Relaxed crystal structures

Ni16Ge14BAs (Pm), relaxed in r2SCAN:
{"group": "Pm", "cell": {"a": 10.608, "b": 6.766, "c": 5.823, "beta": 89.73}, "sites": [["Ni", "1a", 0.0082, 0, 0.2166], ["Ni", "1a", 0.2433, 0, 0.366], ["Ni", "1a", 0.5122, 0, 0.2213], ["Ni", "1a", 0.761, 0, 0.3348], ["B", "1a", 0.1198, 0, 0.6306], ["Ge", "1a", 0.3539, 0, 0.954], ["Ge", "1a", 0.6027, 0, 0.6131], ["Ge", "1a", 0.8488, 0, 0.9423], ["Ni", "1b", 0.011, 0.5, 0.225], ["Ni", "1b", 0.2577, 0.5, 0.3339], ["Ni", "1b", 0.5071, 0.5, 0.2227], ["Ni", "1b", 0.7632, 0.5, 0.3371], ["Ge", "1b", 0.1026, 0.5, 0.6213], ["Ge", "1b", 0.3468, 0.5, 0.9412], ["As", "1b", 0.6028, 0.5, 0.6056], ["Ge", "1b", 0.8654, 0.5, 0.9364], ["Ni", "2c", 0.249, 0.2331, 0.7205], ["Ni", "2c", 0.5041, 0.255, 0.8356], ["Ni", "2c", 0.7561, 0.2561, 0.7177], ["Ni", "2c", 0.0156, 0.2108, 0.813], ["Ge", "2c", 0.1598, 0.2457, 0.1156], ["Ge", "2c", 0.4068, 0.2445, 0.4437], ["Ge", "2c", 0.6644, 0.2525, 0.1091], ["Ge", "2c", 0.9176, 0.2441, 0.4452]]}

Ni28Pt4Ge30BAs (P1), relaxed in r2SCAN:
{"group": "P1", "cell": {"a": 10.709, "b": 6.818, "c": 11.919, "alpha": 88.97, "beta": 89.94, "gamma": 90.3}, "sites": [["Pt", "1a", 0.005, 0.905, 0.11], ["Pt", "1a", 0.2559, 0.7895, 0.1473], ["Pt", "1a", 0.2671, 0.387, 0.1128], ["Pt", "1a", 0.0149, 0.3484, 0.1575], ["Ni", "1a", 0.5171, 0.8898, 0.1154], ["Ni", "1a", 0.7587, 0.809, 0.1409], ["Ni", "1a", 0.7553, 0.3985, 0.1133], ["Ni", "1a", 0.5142, 0.3079, 0.1419], ["B", "1a", 0.1288, 0.5853, 0.2227], ["As", "1a", 0.6091, 0.6009, 0.2117], ["Ge", "1a", 0.3656, 0.0918, 0.037], ["Ge", "1a", 0.8477, 0.1176, 0.0372], ["Ge", "1a", 0.1682, 0.0953, 0.2237], ["Ge", "1a", 0.6672, 0.1002, 0.2115], ["Ge", "1a", 0.4268, 0.604, 0.0345], ["Ge", "1a", 0.9105, 0.6068, 0.0361], ["Ni", "1a", 0.0129, 0.146, 0.3684], ["Ni", "1a", 0.518, 0.1378, 0.3652], ["Ni", "1a", 0.2659, 0.057, 0.3996], ["Ni", "1a", 0.7642, 0.0569, 0.3921], ["Ni", "1a", 0.2576, 0.6363, 0.3595], ["Ni", "1a", 0.7579, 0.6445, 0.3652], ["Ni", "1a", 0.0211, 0.5545, 0.3665], ["Ni", "1a", 0.5112, 0.558, 0.3914], ["Ge", "1a", 0.1063, 0.8415, 0.4576], ["Ge", "1a", 0.6082, 0.8482, 0.463], ["Ge", "1a", 0.3627, 0.3439, 0.3025], ["Ge", "1a", 0.8478, 0.3495, 0.301], ["Ge", "1a", 0.166, 0.3508, 0.4608], ["Ge", "1a", 0.6649, 0.3475, 0.4633], ["Ge", "1a", 0.418, 0.8509, 0.2996], ["Ge", "1a", 0.9161, 0.8507, 0.2984], ["Ni", "1a", 0.0147, 0.3898, 0.6109], ["Ni", "1a", 0.5136, 0.3935, 0.6127], ["Ni", "1a", 0.2635, 0.306, 0.6397], ["Ni", "1a", 0.7654, 0.3062, 0.6393], ["Ni", "1a", 0.2591, 0.8897, 0.6105], ["Ni", "1a", 0.7611, 0.8888, 0.6104], ["Ni", "1a", 1.0104, 0.8049, 0.6384], ["Ni", "1a", 0.5103, 0.8056, 0.6413], ["Ge", "1a", 0.1079, 0.0958, 0.7081], ["Ge", "1a", 0.6089, 0.0974, 0.7068], ["Ge", "1a", 0.3585, 0.6009, 0.5414], ["Ge", "1a", 0.8624, 0.5993, 0.5393], ["Ge", "1a", 0.1664, 0.5976, 0.7066], ["Ge", "1a", 0.6684, 0.5978, 0.707], ["Ge", "1a", 0.4183, 0.0992, 0.5465], ["Ge", "1a", 0.9168, 0.0983, 0.5446], ["Ni", "1a", 0.0127, 0.6411, 0.8565], ["Ni", "1a", 0.5165, 0.6416, 0.8563], ["Ni", "1a", 0.2645, 0.5557, 0.8856], ["Ni", "1a", 0.7636, 0.5576, 0.8872], ["Ni", "1a", 0.2606, 0.1401, 0.8603], ["Ni", "1a", 0.7583, 0.1414, 0.8572], ["Ni", "1a", 1.0085, 0.0607, 0.8861], ["Ni", "1a", 0.5113, 0.0552, 0.8855], ["Ge", "1a", 0.104, 0.3518, 0.9545], ["Ge", "1a", 0.6082, 0.3462, 0.9571], ["Ge", "1a", 0.3578, 0.8491, 0.7901], ["Ge", "1a", 0.8577, 0.8513, 0.7895], ["Ge", "1a", 0.1653, 0.8487, 0.9516], ["Ge", "1a", 0.6665, 0.8491, 0.957], ["Ge", "1a", 0.4163, 0.3498, 0.7908], ["Ge", "1a", 0.9153, 0.3499, 0.7899]]}

Ni26Pt6Ge30BAs (Pm), relaxed in r2SCAN:
{"group": "Pm", "cell": {"a": 10.732, "b": 6.959, "c": 11.813, "beta": 89.74}, "sites": [["Pt", "1a", 0.998, 0, 0.095], ["Pt", "1a", 0.2476, 0, 0.1656], ["Ni", "1a", 0.5101, 0, 0.0992], ["Ni", "1a", 0.7523, 0, 0.1549], ["B", "1a", 0.1199, 0, 0.3062], ["Ge", "1a", 0.3587, 0, 0.475], ["As", "1a", 0.6063, 0, 0.2961], ["Ge", "1a", 0.8372, 0, 0.4711], ["Ni", "1a", 0.0073, 0, 0.6056], ["Ni", "1a", 0.2611, 0, 0.6636], ["Ni", "1a", 0.5129, 0, 0.6078], ["Ni", "1a", 0.7577, 0, 0.6602], ["Ge", "1a", 0.1014, 0, 0.7991], ["Ge", "1a", 0.3544, 0, 0.9581], ["Ge", "1a", 0.6018, 0, 0.7991], ["Ge", "1a", 0.8447, 0, 0.9486], ["Ni", "1b", 0.0042, 0.5, 0.0978], ["Ni", "1b", 0.2604, 0.5, 0.1535], ["Ni", "1b", 0.5121, 0.5, 0.0978], ["Ni", "1b", 0.756, 0.5, 0.1541], ["Ge", "1b", 0.0959, 0.5, 0.2866], ["Ge", "1b", 0.3621, 0.5, 0.4711], ["Ge", "1b", 0.6039, 0.5, 0.2982], ["Ge", "1b", 0.8514, 0.5, 0.4665], ["Ni", "1b", 0.0083, 0.5, 0.604], ["Ni", "1b", 0.2614, 0.5, 0.6622], ["Ni", "1b", 0.511, 0.5, 0.6085], ["Ni", "1b", 0.758, 0.5, 0.6601], ["Ge", "1b", 0.102, 0.5, 0.797], ["Ge", "1b", 0.3546, 0.5, 0.9605], ["Ge", "1b", 0.6017, 0.5, 0.7992], ["Ge", "1b", 0.8506, 0.5, 0.9583], ["Pt", "2c", 0.2603, 0.2494, 0.3536], ["Ni", "2c", 0.5098, 0.2455, 0.4082], ["Ni", "2c", 0.7516, 0.2537, 0.3534], ["Pt", "2c", 0.0084, 0.218, 0.4008], ["Ge", "2c", 0.1605, 0.2608, 0.0404], ["Ge", "2c", 0.42, 0.2556, 0.2062], ["Ge", "2c", 0.6613, 0.2509, 0.0431], ["Ge", "2c", 0.9021, 0.2554, 0.2083], ["Ni", "2c", 0.2549, 0.2506, 0.8511], ["Ni", "2c", 0.5041, 0.25, 0.9079], ["Ni", "2c", 0.7522, 0.254, 0.8491], ["Ni", "2c", 1.0031, 0.2539, 0.9042], ["Ge", "2c", 0.1611, 0.2497, 0.5603], ["Ge", "2c", 0.4131, 0.2497, 0.7156], ["Ge", "2c", 0.6591, 0.2529, 0.5518], ["Ge", "2c", 0.91, 0.2512, 0.7127]]}

Ni26IrPt4AuGe30BAs (Pm), relaxed in r2SCAN:
{"group": "Pm", "cell": {"a": 10.726, "b": 6.968, "c": 11.824, "beta": 89.76}, "sites": [["Au", "1a", 0.9994, 0, 0.0965], ["Ir", "1a", 0.249, 0, 0.1639], ["Ni", "1a", 0.5112, 0, 0.0982], ["Ni", "1a", 0.7533, 0, 0.1544], ["B", "1a", 0.1272, 0, 0.3043], ["Ge", "1a", 0.3585, 0, 0.4748], ["As", "1a", 0.607, 0, 0.2964], ["Ge", "1a", 0.8373, 0, 0.4717], ["Ni", "1a", 0.0077, 0, 0.6061], ["Ni", "1a", 0.2606, 0, 0.6633], ["Ni", "1a", 0.5127, 0, 0.6079], ["Ni", "1a", 0.758, 0, 0.6607], ["Ge", "1a", 0.1019, 0, 0.7994], ["Ge", "1a", 0.3522, 0, 0.9595], ["Ge", "1a", 0.602, 0, 0.7989], ["Ge", "1a", 0.8427, 0, 0.9446], ["Ni", "1b", 0.0052, 0.5, 0.098], ["Ni", "1b", 0.2617, 0.5, 0.155], ["Ni", "1b", 0.5111, 0.5, 0.0995], ["Ni", "1b", 0.7524, 0.5, 0.1534], ["Ge", "1b", 0.096, 0.5, 0.2873], ["Ge", "1b", 0.3625, 0.5, 0.4711], ["Ge", "1b", 0.6015, 0.5, 0.2985], ["Ge", "1b", 0.8524, 0.5, 0.4668], ["Ni", "1b", 0.0088, 0.5, 0.6044], ["Ni", "1b", 0.2614, 0.5, 0.6621], ["Ni", "1b", 0.5108, 0.5, 0.6087], ["Ni", "1b", 0.7577, 0.5, 0.6605], ["Ge", "1b", 0.1021, 0.5, 0.7968], ["Ge", "1b", 0.3558, 0.5, 0.96], ["Ge", "1b", 0.6005, 0.5, 0.7992], ["Ge", "1b", 0.8518, 0.5, 0.9586], ["Pt", "2c", 0.2605, 0.2503, 0.3538], ["Ni", "2c", 0.5098, 0.2445, 0.4085], ["Ni", "2c", 0.7497, 0.2542, 0.3556], ["Pt", "2c", 0.0082, 0.2155, 0.3996], ["Ge", "2c", 0.1654, 0.2631, 0.0409], ["Ge", "2c", 0.4175, 0.2509, 0.2044], ["Ge", "2c", 0.661, 0.2503, 0.0424], ["Ge", "2c", 0.8978, 0.263, 0.2105], ["Ni", "2c", 0.2549, 0.2512, 0.8506], ["Ni", "2c", 0.5035, 0.2486, 0.9073], ["Ni", "2c", 0.7521, 0.2567, 0.8485], ["Ni", "2c", 0.0047, 0.2537, 0.9049], ["Ge", "2c", 0.1609, 0.2499, 0.5595], ["Ge", "2c", 0.4126, 0.2496, 0.7151], ["Ge", "2c", 0.6589, 0.2528, 0.5526], ["Ge", "2c", 0.9103, 0.2513, 0.7127]]}

Ni20Pt4Ge22BAs (P1), relaxed in r2SCAN:
{"group": "P1", "cell": {"a": 10.746, "b": 6.838, "c": 9.084, "alpha": 99.85, "beta": 89.81, "gamma": 90.42}, "sites": [["Pt", "1a", 0.994, 0.967, 0.145], ["Pt", "1a", 0.2434, 0.8602, 0.1942], ["Pt", "1a", 0.2557, 0.4471, 0.1472], ["Pt", "1a", 0.0036, 0.4291, 0.2075], ["Ni", "1a", 0.5057, 0.956, 0.1508], ["Ni", "1a", 0.7479, 0.8816, 0.1861], ["Ni", "1a", 0.7448, 0.4601, 0.1484], ["Ni", "1a", 0.502, 0.3776, 0.1873], ["B", "1a", 0.1176, 0.6846, 0.2972], ["Ge", "1a", 0.5969, 0.6945, 0.2809], ["As", "1a", 0.1564, 0.1953, 0.2953], ["Ge", "1a", 0.6557, 0.195, 0.2783], ["Ge", "1a", 0.3545, 0.1273, 0.045], ["Ge", "1a", 0.8366, 0.1532, 0.0477], ["Ge", "1a", 0.4181, 0.6404, 0.0503], ["Ge", "1a", 0.8986, 0.6454, 0.0476], ["Ni", "1a", 0.0015, 0.294, 0.4883], ["Ni", "1a", 0.5059, 0.2839, 0.4835], ["Ni", "1a", 0.2548, 0.2134, 0.5275], ["Ni", "1a", 0.7524, 0.2123, 0.5178], ["Ni", "1a", 0.246, 0.7812, 0.4777], ["Ni", "1a", 0.747, 0.7909, 0.4841], ["Ni", "1a", 0.01, 0.7004, 0.4868], ["Ni", "1a", 0.5004, 0.7139, 0.5218], ["Ge", "1a", 0.0947, 0.0179, 0.6076], ["Ge", "1a", 0.5972, 0.027, 0.6109], ["Ge", "1a", 0.3546, 0.4742, 0.4004], ["Ge", "1a", 0.8354, 0.4761, 0.3975], ["Ge", "1a", 0.1565, 0.529, 0.6109], ["Ge", "1a", 0.6543, 0.527, 0.6134], ["Ge", "1a", 0.4095, 0.9701, 0.3953], ["Ge", "1a", 0.9041, 0.9735, 0.3958], ["Ni", "1a", 0.0011, 0.6146, 0.8066], ["Ni", "1a", 0.504, 0.6202, 0.8108], ["Ni", "1a", 0.2537, 0.5435, 0.8485], ["Ni", "1a", 0.7522, 0.5461, 0.8502], ["Ni", "1a", 0.2483, 0.1173, 0.8115], ["Ni", "1a", 0.7475, 0.1163, 0.8084], ["Ni", "1a", 0.997, 0.0463, 0.8457], ["Ni", "1a", 0.5013, 0.0427, 0.8479], ["Ge", "1a", 0.0923, 0.3604, 0.9364], ["Ge", "1a", 0.5979, 0.357, 0.9432], ["Ge", "1a", 0.3473, 0.805, 0.7198], ["Ge", "1a", 0.8503, 0.805, 0.7158], ["Ge", "1a", 0.1531, 0.8567, 0.9327], ["Ge", "1a", 0.6551, 0.8593, 0.943], ["Ge", "1a", 0.4065, 0.3053, 0.7237], ["Ge", "1a", 0.9023, 0.304, 0.7208]]}

Ni12Ir4Ge10BAs5 (P1), relaxed in r2SCAN-L:
{"group": "P1", "cell": {"a": 10.783, "b": 7.013, "c": 6.929, "alpha": 120.03, "beta": 89.65, "gamma": 90.68}, "sites": [["Ir", "1a", 0.998, 0.025, 0.22], ["Ir", "1a", 0.2531, 0.9524, 0.2923], ["Ir", "1a", 0.2653, 0.5157, 0.2296], ["Ir", "1a", 0.0115, 0.5157, 0.3062], ["Ni", "1a", 0.5128, 0.0209, 0.233], ["Ni", "1a", 0.7554, 0.9728, 0.2828], ["Ni", "1a", 0.7531, 0.5237, 0.2311], ["Ni", "1a", 0.5112, 0.4683, 0.2825], ["B", "1a", 0.1299, 0.8019, 0.4132], ["As", "1a", 0.608, 0.8292, 0.4185], ["Ge", "1a", 0.1631, 0.3234, 0.4256], ["As", "1a", 0.6579, 0.3243, 0.4151], ["Ge", "1a", 0.3581, 0.1471, 0.0808], ["Ge", "1a", 0.8557, 0.174, 0.0765], ["Ge", "1a", 0.4198, 0.6606, 0.0828], ["Ge", "1a", 0.9097, 0.6624, 0.0853], ["Ni", "1a", 0.0091, 0.5174, 0.7245], ["Ni", "1a", 0.5155, 0.5116, 0.7247], ["Ni", "1a", 0.2601, 0.4721, 0.7853], ["Ni", "1a", 0.7628, 0.4712, 0.7758], ["Ni", "1a", 0.256, -0.0008, 0.7154], ["Ni", "1a", 0.7547, 0.0216, 0.7283], ["Ni", "1a", 0.0223, 0.9349, 0.7143], ["Ni", "1a", 0.5067, 0.9672, 0.7752], ["Ge", "1a", 0.1071, 0.3159, 0.9147], ["Ge", "1a", 0.6076, 0.3258, 0.9184], ["As", "1a", 0.361, 0.6571, 0.6003], ["As", "1a", 0.8528, 0.6695, 0.5967], ["Ge", "1a", 0.1572, 0.8248, 0.9152], ["Ge", "1a", 0.6583, 0.829, 0.9233], ["Ge", "1a", 0.4094, 0.1607, 0.594], ["As", "1a", 0.9121, 0.1594, 0.5918]]}

Ni25RhPt5AuGe30BAs (Pm), relaxed in r2SCAN:
{"group": "Pm", "cell": {"a": 10.766, "b": 6.972, "c": 11.845, "beta": 89.72}, "sites": [["Au", "1a", 0.9987, 0, 0.0933], ["Pt", "1a", 0.2458, 0, 0.1655], ["Ni", "1a", 0.5098, 0, 0.0993], ["Ni", "1a", 0.753, 0, 0.1553], ["B", "1a", 0.1261, 0, 0.3122], ["Ge", "1a", 0.3607, 0, 0.4742], ["As", "1a", 0.6048, 0, 0.2955], ["Ge", "1a", 0.8378, 0, 0.4715], ["Ni", "1a", 0.0076, 0, 0.6054], ["Ni", "1a", 0.2623, 0, 0.6635], ["Ni", "1a", 0.5123, 0, 0.6087], ["Ni", "1a", 0.7562, 0, 0.6604], ["Ge", "1a", 0.1017, 0, 0.7981], ["Ge", "1a", 0.3547, 0, 0.9586], ["Ge", "1a", 0.6012, 0, 0.7994], ["Ge", "1a", 0.84, 0, 0.9452], ["Ni", "1b", 0.0033, 0.5, 0.0982], ["Ni", "1b", 0.2616, 0.5, 0.1554], ["Ni", "1b", 0.5125, 0.5, 0.0978], ["Ni", "1b", 0.7536, 0.5, 0.1533], ["Ge", "1b", 0.0962, 0.5, 0.2873], ["Ge", "1b", 0.3633, 0.5, 0.4712], ["Ge", "1b", 0.6027, 0.5, 0.2975], ["Ge", "1b", 0.8442, 0.5, 0.4627], ["Rh", "1b", 0.007, 0.5, 0.5998], ["Ni", "1b", 0.2639, 0.5, 0.6631], ["Ni", "1b", 0.5108, 0.5, 0.609], ["Ni", "1b", 0.7546, 0.5, 0.6602], ["Ge", "1b", 0.1028, 0.5, 0.7981], ["Ge", "1b", 0.3561, 0.5, 0.9602], ["Ge", "1b", 0.6005, 0.5, 0.7993], ["Ge", "1b", 0.8517, 0.5, 0.9579], ["Pt", "2c", 0.2615, 0.2496, 0.353], ["Ni", "2c", 0.5094, 0.2464, 0.4076], ["Ni", "2c", 0.7484, 0.2506, 0.3538], ["Pt", "2c", 0.0091, 0.2162, 0.4001], ["Ge", "2c", 0.1635, 0.2663, 0.04], ["Ge", "2c", 0.4202, 0.255, 0.2052], ["Ge", "2c", 0.6614, 0.2499, 0.0429], ["Ge", "2c", 0.899, 0.2607, 0.2112], ["Ni", "2c", 0.2549, 0.2499, 0.852], ["Ni", "2c", 0.5044, 0.2496, 0.908], ["Ni", "2c", 0.7513, 0.2566, 0.8489], ["Ni", "2c", 0.0037, 0.2525, 0.9047], ["Ge", "2c", 0.1646, 0.2472, 0.5587], ["Ge", "2c", 0.4129, 0.2497, 0.7164], ["Ge", "2c", 0.6574, 0.2517, 0.552], ["Ge", "2c", 0.9085, 0.2475, 0.7138]]}

Ni24Pt7AuGe30SiB (P1), relaxed in r2SCAN:
{"group": "P1", "cell": {"a": 10.824, "b": 6.985, "c": 11.849, "alpha": 90.18, "beta": 89.76, "gamma": 90.14}, "sites": [["Au", "1a", 0.9993, -0.004, 0.0979], ["Pt", "1a", 0.2481, 1.0015, 0.1684], ["Ni", "1a", 0.5105, 0.0055, 0.1023], ["Ni", "1a", 0.7537, 0.0009, 0.1572], ["B", "1a", 0.1278, 0.0039, 0.3131], ["Ge", "1a", 0.3625, 0.0083, 0.4667], ["Ge", "1a", 0.6025, 0.0007, 0.2972], ["Ge", "1a", 0.8408, 0.0082, 0.4595], ["Ni", "1a", 0.0038, 0.0019, 0.6], ["Ni", "1a", 0.265, 0.0051, 0.6588], ["Ni", "1a", 0.5154, -0.0042, 0.6015], ["Ni", "1a", 0.7548, 0, 0.6516], ["Ge", "1a", 0.1015, 0.9878, 0.7892], ["Ge", "1a", 0.3594, 0.9904, 0.9645], ["Ge", "1a", 0.6073, 0.0008, 0.7975], ["Ge", "1a", 0.832, 0.9992, 0.9539], ["Ni", "1a", 0.0034, 0.5017, 0.1008], ["Ni", "1a", 0.2639, 0.5062, 0.1593], ["Ni", "1a", 0.5131, 0.4945, 0.1058], ["Ni", "1a", 0.75, 0.4972, 0.1613], ["Ge", "1a", 0.1007, 0.4848, 0.2932], ["Ge", "1a", 0.3602, 0.4883, 0.458], ["Si", "1a", 0.5999, 0.4994, 0.2962], ["Ge", "1a", 0.8431, 0.5013, 0.4547], ["Pt", "1a", 0.0027, 0.4998, 0.5961], ["Pt", "1a", 0.2625, 0.4983, 0.6568], ["Ni", "1a", 0.5127, 0.5058, 0.5996], ["Ni", "1a", 0.7546, 0.5022, 0.6575], ["Ge", "1a", 0.098, 0.5159, 0.7997], ["Ge", "1a", 0.3618, 0.5091, 0.966], ["Ge", "1a", 0.6009, 0.501, 0.7956], ["Ge", "1a", 0.8447, 0.5066, 0.9664], ["Ni", "1a", 0.2537, 0.2377, 0.3511], ["Pt", "1a", 0.2608, 0.751, 0.3508], ["Ni", "1a", 0.5088, 0.2551, 0.4037], ["Ni", "1a", 0.5097, 0.7425, 0.4054], ["Ni", "1a", 0.746, 0.2582, 0.349], ["Ni", "1a", 0.7447, 0.7446, 0.3479], ["Ni", "1a", 0.0179, 0.2035, 0.393], ["Pt", "1a", 0.0088, 0.7861, 0.397], ["Ge", "1a", 0.1663, 0.2687, 0.0518], ["Ge", "1a", 0.1634, 0.7347, 0.0408], ["Ge", "1a", 0.4151, 0.2539, 0.2156], ["Ge", "1a", 0.426, 0.7484, 0.2098], ["Ge", "1a", 0.6603, 0.2496, 0.0474], ["Ge", "1a", 0.6567, 0.75, 0.0498], ["Ge", "1a", 0.9041, 0.2614, 0.2181], ["Ge", "1a", 0.899, 0.7369, 0.2116], ["Pt", "1a", 0.262, 0.2464, 0.8517], ["Ni", "1a", 0.259, 0.7517, 0.8524], ["Ni", "1a", 0.5092, 0.2496, 0.9086], ["Ni", "1a", 0.5086, 0.7517, 0.9057], ["Ni", "1a", 0.7492, 0.2609, 0.8497], ["Ni", "1a", 0.7501, 0.7422, 0.8512], ["Pt", "1a", 0.0004, 0.2508, 0.9053], ["Ni", "1a", 0.0001, 0.7538, 0.906], ["Ge", "1a", 0.1612, 0.2351, 0.54], ["Ge", "1a", 0.1655, 0.7667, 0.5506], ["Ge", "1a", 0.4273, 0.2469, 0.7096], ["Ge", "1a", 0.4178, 0.7567, 0.7143], ["Ge", "1a", 0.6585, 0.2543, 0.5463], ["Ge", "1a", 0.6614, 0.7478, 0.5442], ["Ge", "1a", 0.9001, 0.2428, 0.7072], ["Ge", "1a", 0.9027, 0.7596, 0.7132]]}

Ni25RhPd5AuGe30BAs (Pm), relaxed in r2SCAN:
{"group": "Pm", "cell": {"a": 10.797, "b": 6.939, "c": 11.83, "beta": 89.79}, "sites": [["Au", "1a", 1.0022, 0, 0.0993], ["Pd", "1a", 0.2492, 0, 0.1649], ["Ni", "1a", 0.5102, 0, 0.0994], ["Ni", "1a", 0.7533, 0, 0.1565], ["B", "1a", 0.1253, 0, 0.3104], ["Ge", "1a", 0.352, 0, 0.47], ["As", "1a", 0.6046, 0, 0.2962], ["Ge", "1a", 0.8386, 0, 0.4714], ["Ni", "1a", 0.007, 0, 0.6064], ["Ni", "1a", 0.2581, 0, 0.6639], ["Rh", "1a", 0.511, 0, 0.6052], ["Ni", "1a", 0.7605, 0, 0.6622], ["Ge", "1a", 0.1015, 0, 0.7991], ["Ge", "1a", 0.3552, 0, 0.9588], ["Ge", "1a", 0.6032, 0, 0.8011], ["Ge", "1a", 0.8435, 0, 0.9468], ["Ni", "1b", 0.0026, 0.5, 0.0955], ["Ni", "1b", 0.2634, 0.5, 0.1543], ["Ni", "1b", 0.5133, 0.5, 0.0969], ["Ni", "1b", 0.7517, 0.5, 0.1541], ["Ge", "1b", 0.0958, 0.5, 0.2839], ["Ge", "1b", 0.3621, 0.5, 0.4702], ["Ge", "1b", 0.6007, 0.5, 0.2976], ["Ge", "1b", 0.8516, 0.5, 0.4658], ["Ni", "1b", 0.0073, 0.5, 0.604], ["Ni", "1b", 0.2601, 0.5, 0.6619], ["Ni", "1b", 0.5121, 0.5, 0.6069], ["Ni", "1b", 0.7587, 0.5, 0.6608], ["Ge", "1b", 0.1015, 0.5, 0.7963], ["Ge", "1b", 0.3564, 0.5, 0.9606], ["Ge", "1b", 0.6009, 0.5, 0.798], ["Ge", "1b", 0.8499, 0.5, 0.9589], ["Pd", "2c", 0.256, 0.2509, 0.3497], ["Ni", "2c", 0.5082, 0.2471, 0.4079], ["Ni", "2c", 0.7499, 0.2532, 0.354], ["Pd", "2c", 0.0087, 0.2157, 0.4009], ["Ge", "2c", 0.1632, 0.2668, 0.0395], ["Ge", "2c", 0.4204, 0.2559, 0.2073], ["Ge", "2c", 0.6619, 0.2487, 0.0431], ["Ge", "2c", 0.8989, 0.2646, 0.2117], ["Ni", "2c", 0.2545, 0.2511, 0.8516], ["Ni", "2c", 0.505, 0.2501, 0.9088], ["Ni", "2c", 0.7522, 0.2565, 0.8489], ["Ni", "2c", 0.0032, 0.2537, 0.9048], ["Ge", "2c", 0.1596, 0.2502, 0.5585], ["Ge", "2c", 0.4111, 0.2544, 0.717], ["Ge", "2c", 0.6632, 0.2548, 0.5492], ["Ge", "2c", 0.91, 0.2512, 0.7128]]}

Ni26Pt4Au2GaGe30B (Pm), relaxed in r2SCAN:
{"group": "Pm", "cell": {"a": 10.754, "b": 6.972, "c": 11.839, "beta": 89.7}, "sites": [["Au", "1a", 0.9989, 0, 0.0907], ["Au", "1a", 0.2443, 0, 0.1655], ["Ni", "1a", 0.5095, 0, 0.0995], ["Ni", "1a", 0.7555, 0, 0.1554], ["B", "1a", 0.1287, 0, 0.3281], ["Ge", "1a", 0.3624, 0, 0.4744], ["Ge", "1a", 0.6061, 0, 0.2982], ["Ge", "1a", 0.8358, 0, 0.472], ["Ni", "1a", 0.0067, 0, 0.6074], ["Ni", "1a", 0.2621, 0, 0.6635], ["Ni", "1a", 0.5136, 0, 0.6086], ["Ni", "1a", 0.7569, 0, 0.6609], ["Ge", "1a", 0.1018, 0, 0.7986], ["Ge", "1a", 0.3572, 0, 0.9557], ["Ge", "1a", 0.6019, 0, 0.7994], ["Ge", "1a", 0.8398, 0, 0.9425], ["Ni", "1b", 0.0007, 0.5, 0.0958], ["Ni", "1b", 0.2666, 0.5, 0.1544], ["Ni", "1b", 0.5145, 0.5, 0.0972], ["Ni", "1b", 0.7553, 0.5, 0.1534], ["Ga", "1b", 0.0968, 0.5, 0.2879], ["Ge", "1b", 0.3598, 0.5, 0.4722], ["Ge", "1b", 0.6069, 0.5, 0.2994], ["Ge", "1b", 0.8531, 0.5, 0.4666], ["Ni", "1b", 0.0087, 0.5, 0.604], ["Ni", "1b", 0.2614, 0.5, 0.6621], ["Ni", "1b", 0.5109, 0.5, 0.6077], ["Ni", "1b", 0.7579, 0.5, 0.6597], ["Ge", "1b", 0.1018, 0.5, 0.7964], ["Ge", "1b", 0.3579, 0.5, 0.9599], ["Ge", "1b", 0.6005, 0.5, 0.7978], ["Ge", "1b", 0.8492, 0.5, 0.9577], ["Pt", "2c", 0.2602, 0.2482, 0.3534], ["Ni", "2c", 0.5098, 0.2499, 0.4095], ["Ni", "2c", 0.7519, 0.2538, 0.3551], ["Pt", "2c", 0.0078, 0.2164, 0.404], ["Ge", "2c", 0.1611, 0.2751, 0.0376], ["Ge", "2c", 0.4269, 0.2578, 0.2104], ["Ge", "2c", 0.6621, 0.2476, 0.0443], ["Ge", "2c", 0.9029, 0.2606, 0.2123], ["Ni", "2c", 0.2553, 0.2507, 0.8512], ["Ni", "2c", 0.5058, 0.2501, 0.9079], ["Ni", "2c", 0.7511, 0.2576, 0.8475], ["Ni", "2c", 0.0021, 0.2535, 0.9028], ["Ge", "2c", 0.1613, 0.249, 0.5611], ["Ge", "2c", 0.4131, 0.25, 0.7156], ["Ge", "2c", 0.6594, 0.2529, 0.5519], ["Ge", "2c", 0.9094, 0.2517, 0.7121]]}
